Relaxed point defects in NbRhP (Pnma)

Each is one defect in a periodic cell, named by the atoms that it adds and removes. Nearby atoms may have rearranged, and its site needn't be the most stable one. Unless it was free, the lattice is the bulk crystal's, which may come from another functional.

One interstitial He atom (HeNb8P8Rh8), relaxed in r2SCAN with the lattice free:
25
Lattice="12.9147 0.1539 0.1024 19.4174 3.9924 0.1711 19.4297 0.2644 7.3442" pbc="T T T"
Rh 15.102 2.761 0.516
Rh 21.624 3.119 0.572
P 17.606 3.008 1.06
P 24.187 3.123 1.099
Nb 13.036 1.046 1.299
Nb 19.444 1.203 1.328
He 8.85 0.767 1.579
Nb 16.375 1.08 2.535
Nb 23.028 1.61 2.725
P 33.79 3.26 2.929
P 27.386 3.017 2.958
Rh 31.284 3.222 3.411
Rh 25.076 3.222 3.45
Rh 20.494 1.215 4.065
Rh 26.803 1.19 4.339
P 17.883 1.191 4.686
P 24.43 1.261 4.761
Nb 28.896 3.142 5.02
Nb 35.439 3.284 5.104
Nb 32.105 3.065 6.229
Nb 38.603 3.429 6.306
P 34.058 1.323 6.445
P 27.493 1.247 6.578
Rh 23.638 1.221 6.91
Rh 29.968 1.289 7.041

One interstitial B atom (BNb24P24Rh24), relaxed in r2SCAN with the lattice free:
73
Lattice="6.3448 0 7.1545 6.3264 0 -7.1387 0 11.3726 0" pbc="T T T"
Nb 6.494 8.522 -6.042
Nb 6.518 1.079 -5.942
Nb 6.518 4.592 -5.942
P 7.863 2.835 -4.451
P 7.807 6.625 -4.461
P 7.807 10.418 -4.461
Rh 5.416 6.602 -4.049
Rh 5.416 10.442 -4.049
Rh 5.377 2.835 -3.945
Rh 7.238 0.959 -3.143
Rh 7.238 4.712 -3.143
Rh 7.246 8.522 -3.12
P 4.828 0.931 -2.689
P 4.828 4.74 -2.689
P 4.853 8.522 -2.725
Nb 2.955 2.836 -2.366
Nb 9.285 2.835 -2.357
Nb 2.993 6.638 -2.392
Nb 9.275 6.569 -2.375
Nb 2.993 10.406 -2.392
Nb 9.275 10.474 -2.375
Nb 6.128 2.836 -1.191
Nb 6.159 6.601 -1.181
Nb 6.159 10.442 -1.181
P 7.996 0.938 -0.891
P 1.714 0.991 -0.915
P 1.714 4.68 -0.915
P 7.996 4.733 -0.891
P 7.998 8.522 -0.891
P 1.814 8.522 -0.847
Rh 4.107 0.93 -0.46
Rh 4.107 4.741 -0.46
Rh 4.194 8.522 -0.458
Rh 10.422 8.522 -0.548
Rh 10.394 1.007 -0.418
Rh 10.394 4.664 -0.418
Rh 2.305 2.836 0.448
Rh 2.159 6.579 0.421
Rh 2.159 10.465 0.421
Rh 8.482 2.836 0.463
Rh 8.612 6.634 0.468
Rh 8.612 10.41 0.468
P 4.697 2.836 0.872
P 4.634 6.628 0.918
P 10.977 6.579 0.919
P 4.634 10.416 0.918
P 10.977 10.464 0.919
P 10.931 2.836 0.959
Nb 6.513 0.875 1.19
Nb 6.513 4.796 1.19
Nb 6.564 8.522 1.205
Nb 3.321 8.522 2.295
Nb 3.361 0.899 2.359
Nb 9.683 0.981 2.388
Nb 9.683 4.69 2.388
Nb 3.361 4.772 2.359
Nb 9.695 8.522 2.394
P 7.8 2.836 2.689
P 7.834 6.647 2.713
P 7.834 10.397 2.713
Rh 5.398 2.836 3.094
Rh 5.408 6.639 3.166
Rh 5.408 10.405 3.166
Rh 7.265 0.95 4.008
Rh 7.265 4.721 4.008
Rh 7.222 8.522 4.139
P 4.704 8.522 4.337
P 4.811 0.977 4.436
P 4.811 4.694 4.436
Nb 6.159 2.836 5.961
Nb 6.086 6.384 6.001
B 6.151 8.522 5.99
Nb 6.086 10.659 6.001

One interstitial O atom (Nb24OP24Rh24), relaxed in r2SCAN with the lattice free:
73
Lattice="6.3767 0 7.1784 6.3756 0 -7.1775 0 11.2531 0" pbc="T T T"
Nb 6.564 0.951 -6.004
Nb 6.595 4.691 -5.979
Nb 6.564 8.431 -6.004
P 7.608 10.318 -4.632
P 7.876 2.827 -4.482
P 7.876 6.556 -4.482
Rh 5.338 10.318 -4.084
Rh 5.452 2.817 -4.014
Rh 5.452 6.565 -4.014
Rh 7.374 0.919 -3.159
Rh 7.374 8.463 -3.159
Rh 7.307 4.691 -3.144
P 4.895 0.936 -2.676
P 4.898 4.691 -2.684
P 4.895 8.446 -2.676
Nb 3.008 2.825 -2.4
Nb 9.379 2.857 -2.402
Nb 9.379 6.525 -2.402
Nb 3.008 6.557 -2.4
Nb 3.005 10.318 -2.41
Nb 9.487 10.318 -2.234
Nb 6.198 2.794 -1.189
Nb 6.198 6.588 -1.189
Nb 6.212 10.318 -1.231
P 8.08 0.95 -0.891
P 1.694 0.959 -0.904
P 1.727 4.691 -0.904
P 8.065 4.691 -0.918
P 1.694 8.424 -0.904
P 8.08 8.432 -0.891
Rh 4.158 4.691 -0.452
Rh 4.137 0.935 -0.441
Rh 10.509 0.98 -0.43
Rh 10.544 4.691 -0.425
Rh 4.137 8.448 -0.441
Rh 10.509 8.402 -0.43
Rh 2.218 10.318 0.324
Rh 8.635 2.851 0.427
Rh 8.635 6.532 0.427
Rh 2.277 2.818 0.472
Rh 2.277 6.564 0.472
Rh 8.63 10.318 0.488
P 4.789 10.318 0.828
P 4.709 2.83 0.886
P 11.069 2.839 0.927
P 11.069 6.543 0.927
P 4.709 6.552 0.886
P 11.044 10.318 0.855
Nb 6.598 0.999 1.191
Nb 6.581 4.691 1.202
Nb 6.598 8.383 1.191
Nb 3.44 1.027 2.399
Nb 9.757 1.01 2.402
Nb 3.397 4.691 2.397
Nb 9.776 4.691 2.403
Nb 3.44 8.355 2.399
Nb 9.757 8.372 2.402
P 7.87 2.828 2.676
P 7.87 6.554 2.676
P 7.938 10.318 2.717
O 2.916 10.318 2.943
Rh 5.587 10.318 3.067
Rh 5.432 2.821 3.164
Rh 5.432 6.561 3.164
Rh 7.331 0.961 4.047
Rh 7.337 4.691 4.028
Rh 7.331 8.421 4.047
P 4.932 0.941 4.514
P 4.899 4.691 4.509
P 4.932 8.442 4.514
Nb 6.144 10.318 5.938
Nb 6.214 2.838 6.007
Nb 6.214 6.544 6.007

One interstitial F atom (FNb24P24Rh24), relaxed in r2SCAN with the lattice free:
73
Lattice="6.4181 0.0057 7.194 6.4006 0.0226 -7.1778 0.0276 11.2389 -0.0138" pbc="T T T"
Nb 6.549 0.96 -6.01
Nb 6.573 4.707 -5.994
Nb 6.589 8.452 -6.012
P 7.6 10.324 -4.644
P 7.892 2.838 -4.512
P 7.893 6.571 -4.521
Rh 5.316 10.328 -4.093
Rh 5.491 2.839 -4.019
Rh 5.476 6.541 -4.02
Rh 7.304 8.473 -3.251
Rh 7.428 0.914 -3.177
Rh 7.396 4.71 -3.147
P 4.91 0.959 -2.665
P 4.937 4.694 -2.687
P 4.894 8.443 -2.685
Nb 9.451 2.832 -2.435
Nb 3.054 2.861 -2.405
Nb 3.045 6.533 -2.402
Nb 9.399 6.662 -2.4
Nb 3.02 10.324 -2.344
Nb 9.242 10.138 -2.148
Nb 6.287 10.31 -1.251
Nb 6.23 2.79 -1.194
Nb 6.226 6.591 -1.182
P 1.697 0.936 -0.863
P 8.119 0.952 -0.884
P 1.735 4.694 -0.93
P 8.103 4.71 -0.912
P 8.085 8.415 -0.885
P 1.711 8.45 -0.87
Rh 10.538 0.975 -0.463
Rh 10.519 4.714 -0.465
Rh 4.146 0.962 -0.432
Rh 4.217 4.703 -0.446
Rh 4.165 8.428 -0.438
Rh 10.646 8.437 -0.373
Rh 2.205 2.84 0.402
Rh 8.664 2.861 0.427
Rh 2.222 6.541 0.407
Rh 8.694 6.571 0.415
Rh 2.335 10.313 0.485
Rh 8.696 10.316 0.553
P 4.893 10.316 0.791
P 11.12 10.349 0.842
P 4.734 2.86 0.91
P 11.102 2.853 0.914
P 11.119 6.545 0.928
P 4.683 6.563 0.955
Nb 6.618 1.029 1.181
Nb 6.621 4.766 1.186
Nb 6.621 8.343 1.211
Nb 9.813 1.059 2.405
Nb 3.467 1.194 2.385
Nb 3.436 4.704 2.37
Nb 9.843 4.706 2.395
Nb 3.414 8.247 2.42
Nb 9.812 8.352 2.417
P 7.927 2.86 2.674
P 7.924 6.562 2.679
P 8.078 10.325 2.775
Rh 5.849 10.33 3.034
F 3.558 10.365 3.1
Rh 5.55 2.902 3.155
Rh 5.489 6.543 3.236
Rh 7.417 4.712 4.023
Rh 7.416 1.033 4.091
Rh 7.415 8.388 4.1
P 5.007 1.01 4.505
P 4.878 4.7 4.504
P 4.999 8.441 4.54
Nb 6.255 10.332 5.925
Nb 6.203 2.879 5.995
Nb 6.229 6.499 6.009

One interstitial C atom (CNb24P24Rh24), relaxed in r2SCAN with the lattice free:
73
Lattice="6.3759 0 7.1625 6.3399 0 -7.1318 0 11.3377 0" pbc="T T T"
Nb 6.521 8.496 -6.04
Nb 6.524 1.075 -5.941
Nb 6.525 4.579 -5.941
P 7.889 2.827 -4.455
P 7.821 6.598 -4.456
P 7.821 10.393 -4.456
Rh 5.436 6.584 -4.057
Rh 5.436 10.407 -4.057
Rh 5.369 2.827 -3.936
Rh 7.246 0.969 -3.153
Rh 7.246 4.685 -3.153
Rh 7.271 8.496 -3.088
P 4.846 0.93 -2.676
P 4.846 4.724 -2.676
P 4.874 8.496 -2.741
Nb 2.94 2.827 -2.366
Nb 9.308 2.827 -2.353
Nb 9.289 6.502 -2.357
Nb 3.023 6.592 -2.392
Nb 3.023 10.399 -2.392
Nb 9.289 10.489 -2.357
Nb 6.147 2.827 -1.175
Nb 6.196 6.553 -1.17
Nb 6.196 10.438 -1.17
P 8.03 0.949 -0.888
P 1.701 0.99 -0.921
P 1.701 4.664 -0.921
P 8.03 4.704 -0.888
P 8.019 8.496 -0.858
P 1.929 8.496 -0.829
Rh 10.384 8.496 -0.572
Rh 4.272 8.496 -0.479
Rh 4.124 0.933 -0.448
Rh 10.453 0.991 -0.407
Rh 4.124 4.721 -0.448
Rh 10.453 4.663 -0.407
Rh 2.306 2.827 0.449
Rh 2.152 6.539 0.408
Rh 2.152 10.452 0.408
Rh 8.513 2.827 0.478
Rh 8.647 6.595 0.492
Rh 8.647 10.396 0.492
P 4.708 2.827 0.884
P 4.654 6.605 0.926
P 11.011 6.571 0.926
P 4.654 10.386 0.926
P 11.011 10.42 0.926
P 10.963 2.827 0.972
Nb 6.533 0.864 1.199
Nb 6.533 4.79 1.199
Nb 6.605 8.496 1.221
Nb 3.287 8.496 2.241
Nb 3.381 0.889 2.365
Nb 9.711 0.977 2.412
Nb 9.711 4.677 2.412
Nb 3.381 4.765 2.365
Nb 9.74 8.496 2.398
P 7.824 2.827 2.705
P 7.861 6.633 2.733
P 7.861 10.358 2.733
Rh 5.42 2.827 3.112
Rh 5.423 6.656 3.19
Rh 5.423 10.335 3.19
Rh 7.268 0.931 4.024
Rh 7.268 4.723 4.024
Rh 7.311 8.496 4.173
P 4.545 8.496 4.278
P 4.841 0.962 4.446
P 4.841 4.692 4.446
Nb 6.19 2.827 5.971
Nb 6.107 6.453 5.999
Nb 6.107 10.538 5.999
C 6.378 8.496 6.097

One interstitial N atom (NNb24P24Rh24), relaxed in r2SCAN with the lattice free:
73
Lattice="6.3618 0 7.1946 6.3559 0 -7.1895 0 11.2709 0" pbc="T T T"
Nb 6.546 1.018 -6.021
Nb 6.588 4.699 -5.992
Nb 6.546 8.379 -6.021
P 7.568 10.334 -4.782
P 7.882 2.812 -4.49
P 7.882 6.585 -4.49
Rh 5.406 10.334 -4.087
Rh 5.426 2.848 -4.02
Rh 5.426 6.55 -4.02
Rh 7.323 4.699 -3.209
Rh 7.31 0.992 -3.084
Rh 7.31 8.405 -3.084
P 4.899 0.944 -2.691
P 4.872 4.699 -2.673
P 4.899 8.453 -2.691
Nb 3 2.814 -2.403
Nb 9.374 2.878 -2.393
Nb 9.374 6.519 -2.393
Nb 3 6.583 -2.403
Nb 3.03 10.334 -2.44
Nb 9.445 10.334 -2.195
Nb 6.181 2.911 -1.203
Nb 6.181 6.486 -1.203
Nb 6.213 10.334 -1.215
P 8.098 4.699 -0.954
P 1.691 0.973 -0.916
P 8.031 0.96 -0.859
P 1.705 4.699 -0.897
P 1.691 8.424 -0.916
P 8.031 8.437 -0.859
Rh 4.159 0.954 -0.455
Rh 4.159 8.443 -0.455
Rh 10.477 0.99 -0.426
Rh 4.069 4.699 -0.431
Rh 10.549 4.699 -0.42
Rh 10.477 8.407 -0.426
Rh 2.206 10.334 0.277
Rh 8.6 2.857 0.434
Rh 8.6 6.54 0.434
Rh 2.31 2.814 0.485
Rh 2.31 6.583 0.485
Rh 8.625 10.334 0.51
P 4.758 10.334 0.843
P 4.714 2.836 0.882
P 11.03 2.852 0.937
P 11.03 6.546 0.937
P 4.714 6.562 0.882
P 11.034 10.334 0.857
Nb 6.575 0.98 1.209
Nb 6.562 4.699 1.197
Nb 6.575 8.417 1.209
Nb 3.416 0.92 2.398
Nb 9.748 1.002 2.406
Nb 3.395 4.699 2.4
Nb 9.734 4.699 2.413
Nb 9.748 8.395 2.406
Nb 3.416 8.477 2.398
P 7.851 2.826 2.689
P 7.851 6.571 2.689
P 7.914 10.334 2.733
Rh 5.41 2.815 3.143
Rh 5.41 6.582 3.143
N 2.736 10.334 3.068
Rh 5.551 10.334 3.107
Rh 7.307 0.961 4.055
Rh 7.323 4.699 4.054
Rh 7.307 8.436 4.055
P 4.893 0.947 4.509
P 4.907 4.699 4.508
P 4.893 8.45 4.509
Nb 6.203 2.833 6.005
Nb 6.203 6.564 6.005
Nb 6.125 10.334 5.952
